Relaxed point defects in CoAl2GaO6 (P2/c)

Each is one defect in a periodic cell, named by the atoms that it adds and removes. Nearby atoms may have rearranged, and its site needn't be the most stable one. Unless it was free, the lattice is the bulk crystal's, which may come from another functional.

One interstitial F atom (Al32Co16FGa16O96, charge -1), loosely relaxed in r2SCAN:
161
Lattice="-1.0202 0 10.2491 -0.5101 -9.6142 5.1246 14.2578 0 0.0066" pbc="T T T"
O 2.379 -0.467 0.499
O 9.703 -0.441 0.531
O 0.847 -1.934 2.058
O 8.129 -1.929 2.096
O 4.248 -0.635 2.129
O 11.609 -0.458 2.066
Al 2.523 -1.209 2.325
Ga 6.072 -1.203 2.324
Co 13.343 -1.2 2.275
Al 9.82 -1.216 2.356
Co 0.383 -3.623 2.84
Al 3.908 -3.59 2.767
Ga 7.677 -3.614 2.789
Al 11.182 -3.629 2.817
O 5.633 -2.921 3.035
O 2.115 -4.369 3.057
O 9.42 -4.381 3.1
O 12.87 -2.89 3.055
O 3.108 -6.958 3.816
O 6.773 -5.051 3.827
O 13.862 -5.061 3.842
O 3.065 -2.175 3.838
O 6.73 -0.267 3.845
O 13.87 -0.255 3.84
O 10.377 -6.948 3.87
O 10.38 -2.141 3.87
O 0.587 -7.695 4.604
O 4.06 -4.369 4.58
O 11.348 -4.353 4.624
O 0.591 -2.89 4.619
O 7.867 -7.709 4.657
O 7.866 -2.897 4.654
Al 2.279 -8.441 4.85
Co 13.088 -8.42 4.833
Co 13.085 -3.615 4.837
Al 9.565 -8.396 4.919
Al 2.285 -3.621 4.861
Ga 5.805 -3.619 4.892
Al 9.563 -3.59 4.913
Ga 5.772 -8.425 4.955
Al 3.652 -6.015 5.331
Ga 7.409 -5.999 5.347
Al 3.662 -1.228 5.323
Co 0.127 -6.002 5.403
Al 10.923 -5.99 5.381
Co 0.133 -1.199 5.398
Ga 7.413 -1.199 5.352
Al 10.929 -1.187 5.382
O 5.451 -6.549 5.509
O 12.61 -6.732 5.617
O 1.853 -5.23 5.615
O 5.38 -1.906 5.595
O 12.616 -1.926 5.618
O 1.872 -0.463 5.61
O 9.155 -5.237 5.659
O 9.161 -0.435 5.665
O 6.665 -9.398 6.412
O 13.611 -9.37 6.4
O 10.12 -7.476 6.433
O 2.66 -7.414 6.362
O 13.6 -4.562 6.402
O 6.51 -4.496 6.417
O 2.846 -2.676 6.383
O 10.12 -2.67 6.431
F 4.627 -8.427 6.464
O 3.81 -5.248 7.138
O 3.812 -0.441 7.108
O 0.309 -6.721 7.196
O 7.6 -6.697 7.222
O 11.084 -5.263 7.183
O 0.345 -1.93 7.18
O 7.6 -1.891 7.221
O 11.094 -0.46 7.186
Al 2.015 -6.009 7.423
Co 12.822 -6.005 7.401
Al 2.038 -1.19 7.422
Co 12.833 -1.201 7.398
Ga 5.573 -5.977 7.452
Al 9.307 -6.025 7.478
Ga 5.544 -1.194 7.467
Al 9.308 -1.216 7.476
Al 3.479 -8.412 7.816
Al 10.672 -8.433 7.947
Al 3.4 -3.601 7.894
Ga 7.172 -3.594 7.927
Al 10.671 -3.626 7.942
Co -0.122 -8.423 7.963
Ga 7.148 -8.4 7.955
Co -0.126 -3.62 7.962
O 1.612 -9.165 8.178
O 8.913 -9.185 8.236
O 12.361 -7.697 8.182
O 1.611 -4.369 8.185
O 8.906 -4.375 8.227
O 5.11 -2.901 8.165
O 12.362 -2.891 8.18
O 5.204 -7.582 8.374
O 2.602 -6.956 8.935
O 2.578 -2.167 8.934
O 9.876 -6.945 8.993
O 13.353 -5.062 8.968
O 6.247 -5.045 8.979
O 9.871 -2.141 8.989
O 6.227 -0.27 8.978
O 13.354 -0.255 8.966
O 3.565 -9.194 9.697
O 0.097 -7.7 9.742
O 3.56 -4.395 9.705
O 10.839 -4.355 9.749
O 0.086 -2.896 9.742
O 10.844 -9.162 9.753
O 7.385 -7.714 9.816
O 7.358 -2.895 9.781
Al 1.806 -8.439 9.956
Al 9.066 -8.399 10.047
Co 12.582 -8.425 9.961
Al 1.774 -3.652 9.983
Ga 5.292 -3.61 10.026
Al 9.059 -3.594 10.043
Co 12.578 -3.618 9.962
Ga 5.28 -8.413 10.076
Co -0.376 -6.014 10.525
Al 3.159 -6.042 10.456
Ga 6.896 -6.011 10.483
Al 10.419 -5.993 10.507
Co -0.379 -1.202 10.525
Al 3.125 -1.247 10.465
Ga 6.94 -1.196 10.476
Al 10.423 -1.185 10.504
O 12.109 -6.735 10.742
O 1.363 -5.288 10.741
O 4.857 -1.9 10.722
O 12.107 -1.925 10.741
O 4.867 -6.699 10.79
O 8.648 -5.238 10.79
O 13.098 -9.374 11.523
O 5.981 -9.348 11.545
O 2.347 -7.489 11.497
O 13.102 -4.567 11.526
O 5.977 -4.534 11.528
O 2.304 -2.725 11.486
O 9.621 -7.478 11.561
O 9.619 -2.674 11.555
O -0.164 -6.738 12.304
O 10.587 -5.267 12.309
O 3.294 -5.242 12.282
O 7.092 -6.707 12.351
Co 12.323 -6.008 12.523
Al 1.531 -6.002 12.551
Ga 5.033 -6.001 12.611
Al 8.798 -6.03 12.601
Al 2.897 -8.418 13.013
Co -0.644 -8.425 13.078
Ga 6.639 -8.408 13.066
Al 10.162 -8.435 13.071
O 1.077 -9.163 13.284
O 4.614 -7.725 13.305
O 11.845 -7.694 13.304
O 8.392 -9.185 13.351
O 3.005 -9.279 14.695
O 10.333 -9.159 14.872

One interstitial F atom (Al32Co16FGa16O96, charge +1), loosely relaxed in r2SCAN:
161
Lattice="-1.0202 0 10.2491 -0.5101 -9.6142 5.1246 14.2578 0 0.0066" pbc="T T T"
O 2.382 -0.443 0.491
O 9.688 -0.421 0.53
O 8.177 -1.975 1.992
O 4.306 -0.401 2.015
O 0.858 -1.92 2.059
O 11.619 -0.454 2.062
Ga 6.036 -1.224 2.232
Al 2.534 -1.192 2.294
Al 9.844 -1.238 2.34
Co 13.35 -1.191 2.28
Co 0.388 -3.603 2.844
Al 3.905 -3.581 2.765
Ga 7.705 -3.615 2.772
Al 11.204 -3.627 2.816
O 5.621 -2.901 3.001
O 9.426 -4.387 3.1
O 2.132 -4.333 3.063
O 12.883 -2.877 3.062
O 3.104 -6.928 3.816
O 6.74 -5.061 3.829
O 13.872 -5.044 3.847
O 3.108 -2.122 3.813
O 7.133 -0.734 3.774
O 13.86 -0.24 3.849
O 10.376 -6.94 3.874
O 10.378 -2.139 3.871
O 0.602 -7.678 4.623
O 4.075 -4.358 4.582
O 11.361 -4.345 4.622
O 0.605 -2.872 4.626
O 7.852 -7.703 4.665
O 7.876 -2.945 4.669
Co 13.095 -8.408 4.845
Co 13.096 -3.602 4.843
Al 2.278 -8.414 4.864
Ga 5.818 -8.405 4.905
Al 9.588 -8.388 4.918
Al 2.287 -3.609 4.864
Ga 5.811 -3.569 4.857
Al 9.594 -3.59 4.912
Al 3.637 -6.006 5.326
Ga 7.454 -5.97 5.313
Al 3.632 -1.214 5.335
Co 0.128 -5.991 5.404
Al 10.945 -5.981 5.376
Co 0.125 -1.188 5.409
Al 10.942 -1.181 5.385
Ga 7.491 -1.281 5.505
O 5.365 -6.69 5.601
O 12.621 -6.722 5.624
O 1.867 -5.245 5.619
O 5.379 -1.862 5.595
O 12.622 -1.917 5.628
O 1.857 -0.446 5.636
O 9.173 -5.234 5.663
O 9.187 -0.427 5.699
O 13.611 -9.358 6.409
O 6.521 -9.339 6.422
O 2.811 -7.458 6.373
O 10.11 -7.469 6.439
O 6.52 -4.473 6.376
O 13.612 -4.549 6.408
O 10.132 -2.664 6.439
O 2.851 -2.644 6.374
O 3.798 -5.195 7.125
O 3.822 -0.4 7.143
O 0.338 -6.719 7.185
O 7.568 -6.653 7.201
O 11.103 -5.255 7.181
O 0.347 -1.914 7.189
O 11.111 -0.449 7.205
O 7.633 -1.894 7.284
Al 2.01 -5.96 7.423
Co 12.836 -5.992 7.405
Ga 5.572 -5.835 7.351
Al 2.02 -1.162 7.428
Co 12.841 -1.186 7.411
Al 9.341 -6.008 7.476
Ga 5.52 -1.206 7.5
Al 9.366 -1.206 7.511
Al 3.257 -8.399 7.888
Ga 7.317 -8.357 7.877
Al 10.694 -8.431 7.945
Al 3.384 -3.565 7.894
Ga 7.199 -3.606 7.932
Al 10.693 -3.622 7.946
Co -0.14 -8.411 7.968
Co -0.125 -3.6 7.968
F 4.793 -7.427 8.086
O 1.584 -9.17 8.185
O 8.947 -9.192 8.213
O 12.365 -7.681 8.186
O 8.918 -4.378 8.227
O 1.615 -4.327 8.184
O 5.117 -2.918 8.152
O 12.371 -2.875 8.188
O 5.758 -9.177 8.746
O 2.516 -6.929 8.945
O 6.224 -5.089 8.945
O 2.592 -2.116 8.928
O 9.884 -6.94 8.988
O 13.36 -5.045 8.972
O 9.884 -2.137 9.008
O 6.232 -0.255 8.977
O -0.894 -0.236 8.967
O 3.478 -9.138 9.734
O 3.55 -4.363 9.702
O 10.852 -4.348 9.746
O 0.094 -2.87 9.747
O 10.844 -9.154 9.759
O 0.069 -7.682 9.756
O 7.42 -7.688 9.758
O 7.347 -2.925 9.763
Al 1.725 -8.413 10.024
Co 12.575 -8.41 9.973
Al 1.773 -3.604 9.989
Ga 5.297 -3.617 10.016
Al 9.078 -3.582 10.048
Co 12.585 -3.602 9.967
Al 9.086 -8.394 10.063
Ga 5.106 -8.417 10.326
Al 3.097 -5.993 10.448
Al 3.125 -1.196 10.437
Co -0.384 -5.989 10.534
Ga 6.946 -6.011 10.453
Al 10.434 -5.981 10.503
Co -0.378 -1.185 10.528
Ga 6.956 -1.203 10.451
Al 10.444 -1.174 10.51
O 4.832 -6.674 10.69
O 4.849 -1.887 10.678
O 12.123 -1.914 10.747
O 12.113 -6.721 10.752
O 1.354 -5.239 10.753
O 8.66 -5.228 10.787
O 13.101 -9.356 11.535
O 2.333 -7.457 11.511
O 5.982 -4.55 11.513
O 13.101 -4.548 11.534
O 2.339 -2.651 11.497
O 6.02 -9.383 11.56
O 9.624 -7.467 11.568
O 9.648 -2.668 11.554
O -0.16 -6.716 12.315
O 7.081 -6.714 12.328
O 10.592 -5.261 12.311
O 3.298 -5.224 12.265
Co 12.327 -5.992 12.532
Al 1.517 -5.97 12.56
Ga 5.038 -5.972 12.574
Al 8.812 -6.025 12.596
Al 2.882 -8.373 13.039
Co -0.633 -8.405 13.094
Ga 6.681 -8.409 13.07
Al 10.184 -8.419 13.075
O 1.112 -9.14 13.314
O 4.618 -7.701 13.256
O 11.862 -7.679 13.314
O 8.406 -9.175 13.363
O 3.055 -9.16 14.836
O 10.341 -9.146 14.879
